Relaxed surfaces of Co24Al5 (I-43m)

Miller indices refer to the conventional cell with roughly a = 8.7 Å. A slab's termination, or an adsorbate's site, needn't be the most stable one. Unless it was free, the lattice is the bulk crystal's, which may come from another functional.

A (100) slab (15 Al and 72 Co atoms, net moment 125.9 μB), relaxed in r2SCAN:
87
Lattice="8.6886 0 0 0 8.6886 0 0 0 26.4848" pbc="T T F"
Co 0.85 0.85 7.051
Co 7.838 7.838 7.051
Al 2.712 2.712 7.423
Al 5.976 5.976 7.423
Co 3.144 0.313 7.847
Co 0.313 3.144 7.847
Co 8.375 5.544 7.847
Co 5.544 8.375 7.847
Co 5.104 1.938 8.12
Co 6.75 3.584 8.12
Co 1.938 5.104 8.12
Co 3.584 6.75 8.12
Co 7.48 1.208 8.35
Co 1.208 7.48 8.35
Al 4.344 4.344 8.864
Co 1.225 1.225 9.204
Co 7.464 7.464 9.204
Co 3.553 1.904 9.751
Co 1.904 3.553 9.751
Co 6.784 5.136 9.751
Co 5.136 6.784 9.751
Co 5.575 0.321 10.126
Co 8.368 3.114 10.126
Co 0.321 5.575 10.126
Co 3.114 8.368 10.126
Al 5.951 2.737 10.501
Al 2.737 5.951 10.501
Co 7.885 0.804 10.698
Co 0.804 7.885 10.698
Co 3.551 3.551 11.394
Co 5.137 5.137 11.394
Al 1.605 1.605 11.644
Al 7.083 7.083 11.644
Co 4.036 1.214 12.031
Co 1.214 4.036 12.031
Co 7.474 4.653 12.031
Co 4.653 7.474 12.031
Co 6.252 0.793 12.434
Co 7.896 2.437 12.434
Co 0.793 6.252 12.434
Co 2.437 7.896 12.434
Co 5.579 3.11 12.916
Co 3.11 5.579 12.916
Al 0 0 13.242
Co 3.11 3.11 13.569
Co 5.579 5.579 13.569
Co 2.437 0.793 14.05
Co 0.793 2.437 14.05
Co 7.896 6.252 14.05
Co 6.252 7.896 14.05
Co 4.653 1.214 14.454
Co 7.474 4.036 14.454
Co 1.214 4.653 14.454
Co 4.036 7.474 14.454
Al 7.083 1.605 14.841
Al 1.605 7.083 14.841
Co 5.137 3.551 15.091
Co 3.551 5.137 15.091
Co 0.804 0.804 15.786
Co 7.885 7.885 15.786
Al 2.737 2.737 15.984
Al 5.951 5.951 15.984
Co 3.114 0.321 16.359
Co 0.321 3.114 16.359
Co 8.368 5.575 16.359
Co 5.575 8.368 16.359
Co 5.136 1.904 16.734
Co 6.784 3.553 16.734
Co 1.904 5.136 16.734
Co 3.553 6.784 16.734
Co 7.464 1.225 17.281
Co 1.225 7.464 17.281
Al 4.344 4.344 17.621
Co 1.208 1.208 18.135
Co 7.48 7.48 18.135
Co 3.584 1.938 18.365
Co 1.938 3.584 18.365
Co 6.75 5.104 18.365
Co 5.104 6.75 18.365
Co 5.544 0.313 18.638
Co 8.375 3.144 18.638
Co 0.313 5.544 18.638
Co 3.144 8.375 18.638
Al 5.976 2.712 19.062
Al 2.712 5.976 19.062
Co 7.838 0.85 19.434
Co 0.85 7.838 19.434

A (110) slab (10 Al and 48 Co atoms, net moment 84.2 μB), relaxed in r2SCAN:
58
Lattice="7.5245 0 0 -2.5082 7.0942 0 0 0 25.0222" pbc="T T F"
Co 2.999 2.236 7.123
Co 1.109 3.573 7.123
Al 3.419 4.835 7.197
Co 6.699 2.144 7.251
Co -0.212 7.03 7.251
Co 4.949 0.322 7.446
Co -1.346 4.773 7.446
Co 4.82 6.816 7.846
Co 4.828 2.865 8.208
Co 1.092 5.507 8.208
Co 1.125 1.591 8.339
Al 3.483 0.917 9.402
Al -0.297 3.589 9.402
Co 4.848 4.888 9.443
Co 2.993 6.2 9.443
Co 6.302 1.275 9.506
Al 2.508 3.547 9.463
Co -0.898 6.367 9.506
Co 1.087 1.537 10.591
Co 4.832 2.866 10.591
Co 1.092 5.511 10.591
Co 4.823 6.82 11.158
Co 4.818 0.396 11.428
Co -1.233 4.674 11.428
Co 3.005 2.205 11.738
Co 1.077 3.568 11.738
Al 3.43 4.851 11.731
Co 6.588 2.133 11.882
Co -0.185 6.923 11.882
Co 4.831 3.376 13.14
Co 1.572 5.68 13.14
Co 6.093 0.021 13.284
Al 0.922 1.304 13.291
Co -2.011 5.752 13.284
Co 3.784 1.127 13.594
Co -0.199 3.943 13.594
Co 2.315 3.273 13.864
Co 6.108 1.964 14.431
Co 3.595 5.084 14.432
Co -0.184 6.413 14.431
Co 4.118 2.82 15.516
Co 1.286 4.823 15.516
Al 0 0 15.559
Al 4.72 0.042 15.621
Co 2.34 1.341 15.579
Co 0.485 2.653 15.579
Al -1.533 4.464 15.621
Co 3.633 5.138 16.684
Co 6.108 1.96 16.815
Co -0.189 6.412 16.815
Co 2.312 3.269 17.176
Co 3.67 1.226 17.577
Co -0.068 3.869 17.577
Al 0.911 1.288 17.826
Co 4.804 3.483 17.771
Co 1.683 5.691 17.771
Co 6.125 0.026 17.899
Co -2.018 5.783 17.899

A (211) slab (15 Al and 72 Co atoms, net moment 126.3 μB), relaxed in r2SCAN with the first 32 atoms held:
87
Lattice="7.5245 0 0 0 12.2875 0 0 0 24.1451" pbc="T T F"
Co 2.326 4.16 10.041
Co 2.326 8.128 10.041
Al 0.929 6.144 10.557
Co 1.277 1.984 10.783
Co 1.277 10.304 10.783
Co 3.785 6.144 10.894
Co 7.356 0 10.991
Al 5.945 2.276 10.951
Al 5.945 10.012 10.951
Co 6.106 5.015 11.179
Co 6.106 7.273 11.179
Co 3.598 1.172 11.618
Co 3.598 11.115 11.618
Co 4.103 3.715 11.782
Co 4.103 8.573 11.782
Co 0.496 3.843 11.856
Co 0.496 8.445 11.856
Co 5.513 0 12.295
Co 1.595 0 12.443
Co 2.34 4.971 12.508
Co 2.34 7.316 12.508
Co 7.343 1.731 12.928
Co 7.343 10.557 12.928
Co 2.326 2.429 13.038
Co 2.326 9.858 13.038
Co 6.106 3.843 13.21
Al 0 6.144 13.185
Al 4.738 6.144 13.185
Co 6.106 8.445 13.21
Co 4.835 1.984 13.588
Co 4.835 10.304 13.588
Al 3.437 0 14.104
Al 5.854 0 7.173
Co 1.223 0 7.437
Al 3.456 3.848 7.473
Co 6.285 4.31 7.459
Co 4.792 6.144 7.463
Co 6.285 7.977 7.459
Al 3.456 8.44 7.473
Co 3.515 1.144 7.629
Co 3.515 11.144 7.629
Co 1.103 4.918 8.054
Co 1.103 7.369 8.054
Co 5.452 2.299 8.269
Co 1.617 2.394 8.313
Co 1.617 9.893 8.313
Co 5.452 9.988 8.269
Co 2.964 6.144 8.719
Co 7.308 1.192 8.926
Co 6.637 6.144 8.871
Co 7.308 11.096 8.926
Co 4.826 4.434 9.403
Co 4.826 7.853 9.403
Co 7.361 3.692 9.484
Co 7.361 8.595 9.484
Al 2.202 0 9.633
Al 4.993 0 9.689
Co 3.612 2.298 9.679
Co 3.612 9.989 9.679
Co 3.772 4.162 14.324
Co 3.772 8.125 14.324
Co 6.31 0 14.405
Al 0.938 3.861 14.523
Al 0.938 8.426 14.523
Co 2.352 6.144 14.564
Co 1.083 1.135 14.721
Co 1.083 11.152 14.721
Co 6.116 4.977 15.127
Co 6.116 7.311 15.127
Co 6.602 2.361 15.389
Co 6.602 9.927 15.389
Co 2.976 2.315 15.462
Co 2.976 9.972 15.462
Co 0.53 6.144 15.941
Co 4.236 6.144 15.951
Co 4.798 1.146 16.055
Co 4.798 11.142 16.055
Co 2.414 4.567 16.433
Co 2.414 7.721 16.433
Co 4.773 3.592 16.454
Co 4.773 8.696 16.454
Al 2.482 0 16.643
Al 7.21 0 16.651
Co 1.104 2.285 16.739
Co 1.104 10.003 16.739
Co 7.273 4.132 16.863
Co 7.273 8.156 16.863
